Relaxed structures from a DFT study of interstitial O in amorphous In-Ga-Zn oxide (In:Ga:Zn = 2:1:1)

They can include metastable forms and reference structures, such as a clean host or a free molecule. Learned potentials proposed many of the starting structures, and made any amorphous part.

A periodic cell (Ga18In36O100Zn18), relaxed in r2SCAN:
172
Lattice="13.0108 0 0 0 13.0108 0 0 0 13.0108" pbc="T T T"
In 12.25 0.547 0.196
O 7.331 3.396 0.18
Zn 5.189 6.322 0.206
O 5.864 10.431 0.185
Zn 8.046 5.206 0.292
O 8.94 6.968 0.309
O 11.692 6.873 0.463
Zn 4.283 3.245 0.628
In 1.386 10.724 0.744
Zn 10.476 11.08 0.672
O 5.371 1.386 0.827
O 12.845 4.072 0.752
Ga 7.191 1.703 0.901
Ga 0.252 5.858 0.99
O 6.39 7.597 1.091
O 3.296 9.876 1.239
O 4.537 4.971 1.352
Zn 2.553 7.953 1.423
Zn 11.087 3.399 1.492
O 9.633 4.747 1.462
O 0.63 8.823 1.492
O 2.916 2.413 1.722
Zn 1.033 2.749 1.66
O 12.351 11.233 1.785
In 3.508 0.44 1.883
O 1.746 6.284 2.001
O 12.885 1.105 2.059
In 10.294 6.77 2.128
Zn 6.04 10.708 2.074
O 8.24 1.722 2.405
O 9.751 11.787 2.401
O 1.941 11.918 2.512
O 10.423 8.873 2.567
Zn 12.262 9.483 2.726
Ga 0.151 12.509 2.845
O 4.815 12.111 2.9
In 8.606 3.739 2.957
O 12.17 5.986 2.958
In 6.996 7.751 3.047
O 7.638 9.902 3.038
Zn 9.395 0.454 3.137
Ga 4.968 4.912 3.117
O 6.528 3.932 3.192
O 5.259 9.376 3.349
Ga 9.427 10.225 3.341
O 10.66 3.09 3.437
In 3.365 10.412 3.352
O 0.953 3.434 3.52
O 8.591 6.412 3.487
In 0.894 7.135 3.68
O 2.755 8.337 3.715
O 5.368 6.611 3.798
O 2.988 1.014 4.198
Ga 2.485 2.843 4.291
In 12.222 4.279 4.283
O 3.904 4.067 4.373
O 12.942 8.825 4.455
O 12.954 12.347 4.618
Ga 4.153 7.688 4.7
Ga 6.38 9.881 4.783
Zn 6.523 3.145 4.918
In 4.771 12.973 4.972
O 9.655 0.565 5.141
O 8.528 3.856 5.11
O 9.911 10.537 5.132
Ga 8.79 5.787 5.238
Zn 1.81 12.712 5.211
O 6.42 1.271 5.317
O 7.578 8.587 5.348
O 3.301 11.325 5.299
O 6.39 11.557 5.443
O 1.388 6.291 5.549
O 10.566 5.835 5.603
In 10.063 2.582 5.849
O 5.011 8.984 5.825
In 11.33 11.971 5.802
O 0.165 5.541 5.865
In 7.85 12.883 6.045
O 11.99 3.131 6.082
O 2.195 3.053 6.179
Ga 0.416 9.023 6.185
O 4.066 6.598 6.27
O 7.597 6.146 6.532
O 5.774 3.751 6.6
In 3.744 4.509 6.564
In 8.905 9.413 6.723
O 2.141 9.002 6.822
O 1.248 0.025 6.99
O 4.203 0.478 7.01
Ga 11.536 6.462 6.992
O 12.452 10.453 6.965
In 5.995 7.449 7.08
In 3.868 10.237 7.133
In 0.515 3.992 7.353
O 12.821 7.729 7.409
O 8.712 11.443 7.463
O 11.222 0.078 7.606
In 5.504 1.927 7.642
O 10.182 8.026 7.744
In 2.484 1.462 7.789
O 9.179 2.904 7.801
O 7.205 0.677 7.935
In 2.745 7.304 7.918
In 7.243 4.646 7.954
O 2.304 5.257 8.079
O 7.418 8.648 8.233
In 0.721 11.572 8.274
O 11.881 5.189 8.352
O 4.595 8.523 8.435
O 3.813 2.99 8.464
O 5.758 5.952 8.615
O 5.43 11.015 8.595
Ga 9.995 12.19 8.616
O 0.855 2.433 8.666
In 11.837 8.929 8.838
O 2.71 10.94 8.836
Zn 12.317 1.288 8.861
Zn 8.708 7.318 8.976
Zn 7.101 12.06 8.999
Ga 8.235 1.861 9.052
O 6.61 2.946 9.181
O 8.743 5.438 9.214
In 10.264 4.032 9.408
Ga 6.114 9.38 9.428
O 10.713 10.718 9.471
O 0.333 10.079 9.73
O 9.047 0.262 9.762
Ga 4.199 11.779 9.843
In 2.918 4.149 9.923
O 2.189 7.84 9.902
O 0.12 12.808 9.871
O 3.288 0.436 9.984
O 11.292 2.312 10.149
Zn 12.815 5.892 10.101
Ga 2.132 9.669 10.278
O 7.595 10.65 10.263
Zn 5.531 6.582 10.383
O 11.938 7.593 10.511
O 0.989 4.477 10.604
O 8.641 2.835 10.657
O 5.753 12.646 10.741
O 9.005 8.013 10.814
O 3.812 5.718 10.939
O 5.995 8.409 11.019
In 9.55 10.012 11.018
Zn 12.23 11.344 11.048
O 11.162 4.936 11.124
O 3.805 10.368 11.05
In 6.639 3.654 11.211
In 1.664 0.312 11.289
Ga 2.594 6.953 11.512
In 9.682 1.265 11.614
O 4.567 3.049 11.602
In 12.53 3.359 11.661
In 4.621 0.987 11.817
In 10.359 6.701 11.777
O 6.603 5.661 11.859
O 1.577 9.444 12.043
In 7.126 11.692 12.097
O 11.33 9.88 12.23
O 10.735 12.492 12.178
O 0.735 1.821 12.31
O 1.022 6.604 12.361
In 12.831 8.402 12.431
O 0.498 12.022 12.43
In 7.505 8.37 12.545
O 7.912 0.518 12.666
Ga 4.296 9.582 12.653
O 3.787 7.74 12.776
O 3.157 12.936 12.836
O 8.584 10.272 12.854
O 10.955 2.225 12.982

A periodic cell (Ga18In36O100Zn18), relaxed in HSE06:
172
Lattice="13.0108 0 0 0 13.0108 0 0 0 13.0108" pbc="T T T"
In 12.255 0.576 0.17
O 7.364 3.359 0.184
Zn 5.195 6.324 0.22
O 5.839 10.468 0.205
Zn 8.053 5.181 0.297
O 8.953 6.939 0.289
O 11.693 6.877 0.464
Zn 4.314 3.219 0.647
O 12.847 4.078 0.734
Zn 10.488 11.09 0.678
In 1.372 10.729 0.757
O 5.39 1.341 0.855
Ga 7.203 1.669 0.9
Ga 0.25 5.862 0.985
O 6.411 7.605 1.072
O 3.277 9.88 1.248
O 4.571 4.954 1.359
Zn 2.532 7.962 1.41
Zn 11.077 3.414 1.465
O 9.612 4.75 1.502
O 0.618 8.831 1.483
Zn 1.042 2.747 1.648
O 2.93 2.401 1.746
O 12.35 11.231 1.802
In 3.512 0.431 1.901
O 12.895 1.097 2.027
O 1.73 6.295 2.004
In 10.287 6.768 2.134
Zn 6.038 10.716 2.093
O 8.245 1.693 2.405
O 9.736 11.761 2.411
O 1.935 11.913 2.527
O 10.424 8.859 2.583
Zn 12.259 9.479 2.735
Ga 0.148 12.516 2.839
O 4.799 12.107 2.924
In 8.614 3.688 2.965
O 12.162 5.985 2.954
In 6.98 7.763 3.027
Ga 4.994 4.918 3.121
O 7.638 9.885 3.07
Zn 9.383 0.422 3.167
O 6.554 3.951 3.227
O 10.674 3.079 3.412
O 5.261 9.382 3.361
Ga 9.43 10.205 3.36
In 3.366 10.414 3.362
O 0.958 3.424 3.509
O 8.582 6.47 3.488
In 0.888 7.144 3.67
O 2.754 8.35 3.718
O 5.36 6.631 3.775
O 2.995 1.015 4.211
In 12.228 4.265 4.246
Ga 2.501 2.842 4.258
O 3.905 4.078 4.355
O 12.968 8.832 4.459
O 12.937 12.386 4.612
Ga 4.154 7.701 4.695
Ga 6.38 9.887 4.797
Zn 6.533 3.14 4.946
In 4.774 12.979 4.987
O 8.551 3.854 5.102
O 9.937 10.53 5.145
O 9.632 0.57 5.164
Ga 8.769 5.797 5.219
Zn 1.807 12.697 5.207
O 6.428 1.26 5.296
O 3.309 11.323 5.312
O 7.57 8.617 5.406
O 6.394 11.567 5.44
O 1.344 6.279 5.516
O 10.532 5.884 5.601
In 10.062 2.575 5.848
O 0.15 5.543 5.835
O 5.002 8.993 5.825
In 11.353 11.95 5.815
O 11.973 3.151 6.043
In 7.83 12.898 6.069
O 2.198 3.082 6.152
Ga 0.433 9.009 6.193
O 4.076 6.607 6.257
In 3.734 4.534 6.516
O 7.532 6.114 6.48
O 5.734 3.739 6.616
In 8.907 9.437 6.743
O 2.152 8.974 6.836
O 1.272 0.011 6.997
O 4.197 0.53 7
Ga 11.516 6.473 6.976
O 12.498 10.459 6.964
In 6.013 7.478 7.064
In 3.861 10.229 7.142
In 0.488 4.004 7.303
O 12.791 7.736 7.402
O 8.707 11.457 7.465
O 11.24 0.042 7.611
In 2.461 1.503 7.723
In 5.476 1.949 7.697
O 9.22 2.862 7.799
O 10.179 8.066 7.758
In 2.807 7.312 7.938
O 7.176 0.69 7.953
In 7.192 4.678 7.954
O 2.308 5.279 8.038
O 7.423 8.644 8.243
O 11.864 5.189 8.321
In 0.738 11.578 8.289
O 4.606 8.534 8.423
O 3.775 2.976 8.502
O 0.835 2.458 8.603
O 5.746 5.997 8.605
O 5.426 11.009 8.614
Ga 9.994 12.184 8.617
In 11.843 8.937 8.84
O 2.713 10.925 8.845
Zn 12.325 1.287 8.874
Ga 8.239 1.865 9.039
Zn 8.724 7.321 8.979
Zn 7.088 12.072 9.027
O 8.747 5.428 9.142
O 6.623 2.98 9.175
In 10.251 4.027 9.387
Ga 6.13 9.376 9.431
O 10.709 10.715 9.477
O 0.335 10.08 9.725
O 9.054 0.268 9.751
In 2.854 4.191 9.863
O 2.214 7.842 9.909
Ga 4.201 11.759 9.867
O 0.144 12.811 9.878
O 3.306 0.402 10.042
O 11.291 2.33 10.137
Zn 12.775 5.892 10.053
Ga 2.13 9.664 10.286
O 7.611 10.648 10.267
Zn 5.53 6.559 10.396
O 11.945 7.603 10.513
O 0.958 4.494 10.586
O 8.632 2.817 10.651
O 9.033 8.004 10.816
O 5.761 12.62 10.77
O 3.788 5.694 10.924
O 6.026 8.393 11.01
In 9.557 10.001 11.019
O 11.138 4.943 11.098
O 3.802 10.35 11.064
Zn 12.244 11.343 11.057
In 6.645 3.619 11.232
In 1.676 0.309 11.31
Ga 2.6 6.948 11.516
In 9.671 1.258 11.609
In 12.514 3.37 11.643
O 4.636 2.994 11.652
In 4.631 0.947 11.849
In 10.383 6.706 11.782
O 6.598 5.626 11.861
O 1.556 9.467 12.046
In 7.132 11.662 12.104
O 11.332 9.882 12.228
O 10.744 12.507 12.189
O 0.724 1.833 12.27
O 1.035 6.624 12.378
In 12.833 8.407 12.432
O 0.5 12.036 12.448
In 7.529 8.333 12.522
O 7.924 0.484 12.666
Ga 4.288 9.594 12.678
O 3.791 7.744 12.773
O 8.572 10.233 12.838
O 3.148 12.948 12.871
O 10.95 2.236 12.953

A periodic cell (Ga18In36O100Zn18, charge -1, net moment 1 μB), relaxed in HSE06:
172
Lattice="13.0108 0 0 0 13.0108 0 0 0 13.0108" pbc="T T T"
In 12.244 0.629 0.162
O 7.347 3.325 0.168
Zn 5.205 6.318 0.247
O 5.793 10.417 0.215
Zn 8.026 5.126 0.337
O 8.925 6.887 0.278
O 11.668 6.867 0.439
Zn 4.346 3.186 0.722
O 12.814 4.092 0.744
Zn 10.525 11.086 0.703
In 1.332 10.715 0.783
O 5.377 1.317 0.956
Ga 7.195 1.666 0.958
Ga 0.183 5.863 1.143
O 6.429 7.582 1.12
Zn 2.37 7.842 1.319
O 3.217 9.767 1.283
O 4.537 4.957 1.374
Zn 11.021 3.426 1.451
O 0.567 8.819 1.48
Zn 1.026 2.75 1.626
O 9.555 4.748 1.577
O 12.338 11.184 1.846
O 2.933 2.41 1.887
In 3.5 0.405 1.978
O 12.922 1.071 2.022
In 10.249 6.797 2.093
Zn 5.987 10.672 2.105
O 1.68 6.249 2.201
O 8.273 1.71 2.416
O 9.723 11.826 2.386
O 10.396 8.907 2.555
O 1.917 11.865 2.558
Zn 12.263 9.405 2.789
Ga 0.127 12.49 2.847
O 12.096 5.975 2.901
O 4.756 12.026 2.965
In 8.643 3.696 3.108
Ga 5.018 4.925 3.128
In 7.007 7.767 3.08
O 7.601 9.918 3.078
Zn 9.477 0.509 3.199
O 6.544 3.927 3.189
Ga 9.405 10.271 3.323
O 10.705 2.973 3.355
O 5.213 9.334 3.406
In 3.296 10.323 3.388
O 0.95 3.441 3.479
O 8.681 6.583 3.561
O 5.384 6.624 3.805
In 0.849 6.954 3.924
O 2.662 8.28 3.899
Ga 2.534 2.831 4.133
O 2.994 0.975 4.23
In 12.183 4.209 4.225
O 3.895 4.103 4.338
O 12.943 8.719 4.522
O 12.927 12.355 4.621
Ga 4.162 7.678 4.713
Ga 6.34 9.874 4.824
Zn 6.519 3.028 4.892
In 4.746 12.889 5.03
O 8.424 3.466 5.144
O 9.897 10.619 5.105
O 9.702 0.555 5.203
Zn 1.778 12.68 5.216
O 6.366 1.162 5.282
O 3.26 11.27 5.345
Ga 9.023 6.279 5.368
O 7.541 8.594 5.375
O 10.531 5.197 5.548
O 6.397 11.52 5.529
O 0.208 5.699 5.56
In 11.308 12.046 5.827
In 10.117 2.681 5.907
O 4.99 8.955 5.876
O 12.119 2.947 6.004
In 7.861 12.907 6.037
O 2.222 3.08 6.074
O 10.196 7.599 6.182
O 4.014 6.561 6.261
Ga 0.37 9.041 6.252
O 7.537 6.06 6.37
In 3.8 4.475 6.519
O 5.759 3.669 6.585
Ga 11.665 6.338 6.622
In 8.938 9.459 6.654
O 2.101 8.917 6.882
O 1.241 0.056 7.003
O 4.184 0.493 7.043
In 6.019 7.415 7.047
O 12.482 10.509 6.987
In 0.53 4.051 7.109
In 3.821 10.179 7.173
O 12.717 7.718 7.402
O 8.752 11.483 7.484
In 2.466 1.545 7.644
O 11.294 0.079 7.665
In 5.494 1.907 7.701
O 9.204 2.886 7.843
In 7.28 4.612 7.842
O 2.229 5.29 7.932
O 7.196 0.664 7.95
In 2.818 7.293 8.012
O 11.913 5.165 8.153
O 9.997 8.494 8.179
O 7.336 8.627 8.206
In 0.728 11.629 8.316
O 3.793 3.02 8.434
O 4.556 8.477 8.458
O 0.954 2.615 8.619
O 5.814 5.93 8.555
O 5.407 10.97 8.633
Ga 10.036 12.221 8.654
Zn 12.423 1.38 8.872
In 11.898 8.951 8.883
O 2.706 10.929 8.858
Zn 7.13 11.979 8.937
Zn 8.6 7.344 9.038
Ga 8.234 1.852 9.065
O 8.773 5.461 9.063
O 6.628 2.962 9.167
In 10.258 4.042 9.342
Ga 6.091 9.331 9.434
O 10.782 10.829 9.597
In 2.658 4.14 9.729
O 0.352 10.12 9.743
O 9.063 0.286 9.783
Zn 12.688 5.898 9.861
Ga 4.203 11.747 9.894
O 0.19 12.886 9.899
O 2.139 7.822 9.954
O 3.327 0.393 10.114
O 11.358 2.405 10.098
Ga 2.124 9.657 10.315
O 7.608 10.622 10.258
Zn 5.504 6.479 10.353
O 11.976 7.599 10.535
O 8.637 2.825 10.666
O 0.92 4.667 10.662
O 3.717 5.629 10.752
O 5.746 12.578 10.81
O 8.996 8 10.861
O 11.115 4.978 11.029
O 6.026 8.321 10.988
In 9.552 9.993 11.012
O 3.796 10.316 11.08
Zn 12.225 11.382 11.078
In 6.619 3.594 11.225
In 1.69 0.334 11.362
Ga 2.573 6.833 11.501
In 12.498 3.437 11.646
In 9.602 1.251 11.664
O 4.662 2.936 11.738
In 10.369 6.708 11.77
In 4.655 0.901 11.924
O 6.549 5.6 11.862
O 1.526 9.502 12.064
In 7.111 11.617 12.111
O 11.32 9.879 12.244
O 10.73 12.539 12.24
O 0.736 1.897 12.288
In 12.827 8.391 12.445
In 7.504 8.306 12.53
O 0.481 12.066 12.477
O 1.159 6.697 12.634
O 7.861 0.468 12.687
O 3.792 7.677 12.735
Ga 4.235 9.535 12.706
O 8.544 10.205 12.832
O 10.935 2.278 12.914
O 3.129 12.959 12.95

A periodic cell (Ga18In36O100Zn18, charge -2), relaxed in r2SCAN:
172
Lattice="13.0108 0 0 0 13.0108 0 0 0 13.0108" pbc="T T T"
In 12.25 0.609 0.224
O 7.304 3.369 0.171
Zn 5.211 6.317 0.231
O 5.875 10.381 0.177
Zn 8.025 5.145 0.356
O 8.898 6.913 0.378
O 11.674 6.867 0.468
Zn 10.405 11.036 0.604
Zn 4.346 3.199 0.702
O 12.829 4.097 0.776
In 1.371 10.719 0.759
O 5.382 1.338 0.939
Ga 7.204 1.694 0.945
O 6.376 7.615 1.131
Ga 0.199 5.87 1.159
Zn 2.398 7.843 1.323
O 3.272 9.766 1.253
O 4.511 4.97 1.359
Zn 11.048 3.412 1.492
O 0.595 8.825 1.492
Zn 1.05 2.756 1.621
O 9.583 4.722 1.552
O 12.345 11.197 1.806
O 2.947 2.417 1.862
In 3.514 0.409 1.963
O 12.954 1.082 2.074
In 10.259 6.787 2.125
Zn 6.006 10.645 2.08
O 1.701 6.254 2.217
O 8.305 1.731 2.387
O 9.719 11.811 2.353
O 1.94 11.863 2.541
O 10.41 8.901 2.56
Zn 12.268 9.436 2.765
O 12.11 5.975 2.93
O 4.782 12.015 2.937
Ga 0.142 12.467 2.853
In 8.646 3.733 3.127
Ga 4.999 4.915 3.116
In 7.025 7.744 3.088
O 7.624 9.906 3.05
Zn 9.488 0.502 3.157
O 6.524 3.905 3.152
Ga 9.426 10.269 3.335
O 10.713 2.973 3.384
O 5.237 9.329 3.41
In 3.314 10.316 3.364
O 0.968 3.45 3.482
O 8.663 6.481 3.549
O 5.38 6.606 3.803
In 0.845 6.973 3.941
O 2.666 8.285 3.888
O 2.99 0.964 4.22
Ga 2.527 2.82 4.175
O 3.899 4.086 4.348
In 12.201 4.206 4.255
O 12.931 8.754 4.514
O 12.95 12.304 4.627
Ga 4.165 7.673 4.705
Ga 6.384 9.852 4.836
Zn 6.477 3.007 4.852
In 4.746 12.859 5.019
O 8.379 3.374 5.144
O 9.91 10.597 5.117
O 9.729 0.548 5.15
Zn 1.782 12.683 5.226
O 6.352 1.145 5.258
O 3.25 11.26 5.329
Ga 9.026 6.285 5.378
O 7.592 8.576 5.367
O 6.401 11.503 5.538
O 10.49 5.093 5.583
O 0.179 5.715 5.59
In 11.296 12.067 5.827
In 10.131 2.709 5.913
O 5.006 8.938 5.875
O 12.16 2.906 6.031
In 7.891 12.898 5.992
O 2.223 3.053 6.101
O 10.119 7.527 6.233
O 7.473 5.997 6.287
O 3.982 6.554 6.253
Ga 0.332 9.057 6.254
O 5.759 3.636 6.562
In 3.805 4.46 6.551
Ga 11.585 6.341 6.636
In 9.065 9.351 6.724
O 2.071 8.923 6.881
O 1.215 0.066 6.998
O 4.17 0.438 7.049
In 6.013 7.37 7.038
O 12.441 10.524 7.003
In 0.531 4.062 7.139
In 3.82 10.173 7.159
O 12.664 7.731 7.401
O 8.795 11.503 7.472
O 11.269 0.199 7.63
In 2.469 1.507 7.718
In 5.494 1.87 7.674
O 9.167 2.908 7.847
In 7.304 4.579 7.801
O 7.209 0.653 7.912
O 2.221 5.274 7.962
In 2.793 7.286 8.015
O 11.9 5.165 8.181
O 7.317 8.567 8.199
In 0.71 11.634 8.329
O 3.811 3.012 8.434
O 4.541 8.457 8.463
O 5.791 5.869 8.551
O 9.887 8.875 8.641
O 5.401 10.962 8.586
Ga 10.043 12.312 8.648
O 0.969 2.631 8.678
O 2.707 10.94 8.847
Zn 7.154 11.926 8.818
Zn 12.417 1.405 8.855
In 11.906 8.956 8.911
O 8.793 5.489 9.002
Zn 8.659 7.36 9.037
Ga 8.205 1.859 9.075
O 6.604 2.936 9.169
In 10.247 4.046 9.363
Ga 6.084 9.319 9.424
O 10.871 11.077 9.682
O 9.019 0.318 9.802
In 2.672 4.108 9.77
O 0.365 10.122 9.757
Zn 12.68 5.89 9.891
Ga 4.211 11.762 9.859
O 0.22 12.94 9.885
O 2.116 7.818 9.959
O 3.332 0.426 10.058
O 11.343 2.38 10.127
O 7.567 10.591 10.179
Zn 5.506 6.505 10.332
Ga 2.132 9.663 10.315
O 11.964 7.57 10.559
O 8.642 2.886 10.665
O 0.925 4.678 10.697
In 9.545 9.875 10.747
O 3.728 5.635 10.753
O 5.751 12.584 10.772
O 8.875 7.892 10.943
O 5.955 8.352 11.014
O 11.102 4.966 11.068
O 3.801 10.339 11.07
Zn 12.188 11.428 11.119
In 6.604 3.632 11.207
In 1.699 0.361 11.352
Ga 2.562 6.823 11.501
In 9.641 1.292 11.649
O 4.619 2.966 11.71
In 12.501 3.434 11.681
In 10.339 6.698 11.826
In 4.678 0.915 11.9
O 6.551 5.638 11.853
In 7.168 11.642 12.038
O 1.545 9.481 12.065
O 11.285 9.845 12.178
O 0.76 1.907 12.346
O 10.726 12.575 12.291
In 12.815 8.402 12.447
O 0.493 12.07 12.456
O 7.853 0.521 12.643
O 1.156 6.695 12.648
In 7.49 8.364 12.566
O 3.787 7.662 12.732
Ga 4.299 9.503 12.661
O 8.622 10.244 12.698
O 10.962 2.295 12.943
O 3.15 12.944 12.922

A periodic cell (Ga18In36O100Zn18, charge -2), relaxed in HSE06:
172
Lattice="13.0108 0 0 0 13.0108 0 0 0 13.0108" pbc="T T T"
In 12.25 0.626 0.199
O 7.339 3.332 0.183
Zn 5.212 6.319 0.238
O 5.848 10.412 0.203
Zn 8.034 5.12 0.372
O 8.916 6.881 0.351
O 11.674 6.876 0.46
Zn 10.41 11.032 0.607
Zn 4.369 3.176 0.733
O 12.823 4.105 0.753
In 1.355 10.723 0.768
O 5.388 1.31 0.977
Ga 7.206 1.661 0.953
O 6.402 7.619 1.109
Ga 0.189 5.875 1.15
Zn 2.372 7.85 1.303
O 3.249 9.768 1.265
O 4.557 4.953 1.372
Zn 11.035 3.424 1.467
O 0.58 8.832 1.475
Zn 1.034 2.761 1.624
O 9.564 4.728 1.6
O 12.347 11.195 1.814
O 2.945 2.418 1.911
In 3.503 0.403 1.997
O 12.96 1.071 2.042
In 10.249 6.788 2.122
Zn 6.006 10.661 2.104
O 1.68 6.269 2.212
O 8.318 1.695 2.381
O 9.713 11.776 2.366
O 10.412 8.892 2.565
O 1.93 11.85 2.56
Zn 12.267 9.432 2.768
Ga 0.134 12.472 2.845
O 12.1 5.983 2.913
O 4.76 12.009 2.959
In 8.661 3.667 3.135
Ga 5.041 4.918 3.126
In 7.006 7.769 3.068
O 7.621 9.904 3.088
Zn 9.465 0.456 3.183
O 6.56 3.913 3.19
O 10.731 2.967 3.36
O 5.24 9.335 3.423
Ga 9.429 10.245 3.358
In 3.315 10.311 3.378
O 0.957 3.467 3.474
O 8.657 6.572 3.545
O 5.382 6.624 3.786
In 0.836 6.976 3.931
O 2.67 8.286 3.9
Ga 2.543 2.834 4.107
O 2.988 0.968 4.229
In 12.181 4.218 4.235
O 3.918 4.089 4.332
O 12.953 8.754 4.516
O 12.928 12.335 4.617
Ga 4.168 7.672 4.708
Zn 6.495 2.983 4.883
Ga 6.377 9.856 4.859
In 4.749 12.867 5.03
O 6.39 1.1 5.147
O 8.405 3.341 5.146
O 9.935 10.579 5.133
O 9.716 0.525 5.171
Zn 1.777 12.656 5.208
O 3.263 11.257 5.344
Ga 9.007 6.307 5.362
O 7.58 8.6 5.421
O 10.481 5.125 5.538
O 0.161 5.732 5.568
O 6.385 11.499 5.571
In 11.302 12.058 5.833
In 10.137 2.691 5.923
O 4.995 8.934 5.88
O 12.143 2.939 6.008
In 7.866 12.906 6.008
O 2.215 3.11 6.052
O 4.003 6.549 6.247
O 7.458 5.985 6.269
O 10.084 7.528 6.259
Ga 0.345 9.057 6.259
In 3.812 4.47 6.512
O 5.747 3.606 6.588
Ga 11.559 6.354 6.616
In 9.064 9.363 6.738
O 2.079 8.909 6.893
O 1.24 0.051 6.991
O 4.169 0.518 7.022
In 6.037 7.387 7.03
O 12.483 10.541 6.998
In 0.513 4.103 7.097
In 3.821 10.163 7.172
O 12.635 7.747 7.386
O 8.782 11.521 7.478
O 11.274 0.182 7.626
In 2.433 1.576 7.586
In 5.455 1.899 7.775
O 9.183 2.894 7.848
In 7.284 4.598 7.804
O 7.175 0.676 7.919
O 2.217 5.301 7.926
In 2.828 7.291 8.013
O 11.885 5.177 8.152
O 7.329 8.559 8.212
In 0.736 11.643 8.337
O 3.763 3.022 8.438
O 5.795 5.892 8.538
O 4.555 8.463 8.455
O 0.952 2.657 8.599
O 9.904 8.896 8.64
O 5.399 10.959 8.61
Ga 10.043 12.315 8.648
Zn 7.152 11.932 8.826
Zn 12.43 1.409 8.854
In 11.914 8.96 8.909
O 2.715 10.931 8.86
O 8.798 5.479 8.97
Zn 8.687 7.358 9.028
Ga 8.207 1.866 9.069
O 6.614 2.966 9.188
In 10.241 4.044 9.351
Ga 6.102 9.312 9.427
In 2.619 4.145 9.717
O 0.366 10.125 9.745
O 10.86 11.089 9.694
O 9.02 0.328 9.791
Zn 12.654 5.889 9.866
Ga 4.219 11.739 9.896
O 0.244 12.946 9.881
O 2.142 7.824 9.954
O 3.36 0.389 10.14
O 11.352 2.405 10.102
O 7.578 10.59 10.183
Zn 5.507 6.478 10.335
Ga 2.13 9.66 10.319
O 11.975 7.577 10.554
O 8.639 2.865 10.67
O 0.894 4.668 10.67
O 3.704 5.621 10.74
In 9.548 9.875 10.745
O 5.757 12.561 10.813
O 8.913 7.888 10.933
O 11.087 4.971 11.05
O 5.99 8.33 11.003
O 3.8 10.319 11.09
Zn 12.193 11.423 11.119
In 6.617 3.601 11.241
In 1.703 0.359 11.366
Ga 2.571 6.833 11.498
In 9.615 1.274 11.659
In 12.484 3.435 11.662
O 4.677 2.912 11.759
In 10.363 6.701 11.821
In 4.678 0.873 11.945
O 6.543 5.604 11.859
In 7.166 11.608 12.049
O 1.528 9.498 12.064
O 11.284 9.844 12.172
O 0.744 1.91 12.316
O 10.725 12.584 12.303
In 12.815 8.407 12.441
In 7.516 8.322 12.537
O 0.492 12.077 12.462
O 1.162 6.706 12.641
O 7.855 0.482 12.659
O 3.793 7.668 12.731
Ga 4.29 9.515 12.693
O 8.609 10.207 12.687
O 10.952 2.297 12.917
O 3.128 12.966 12.972
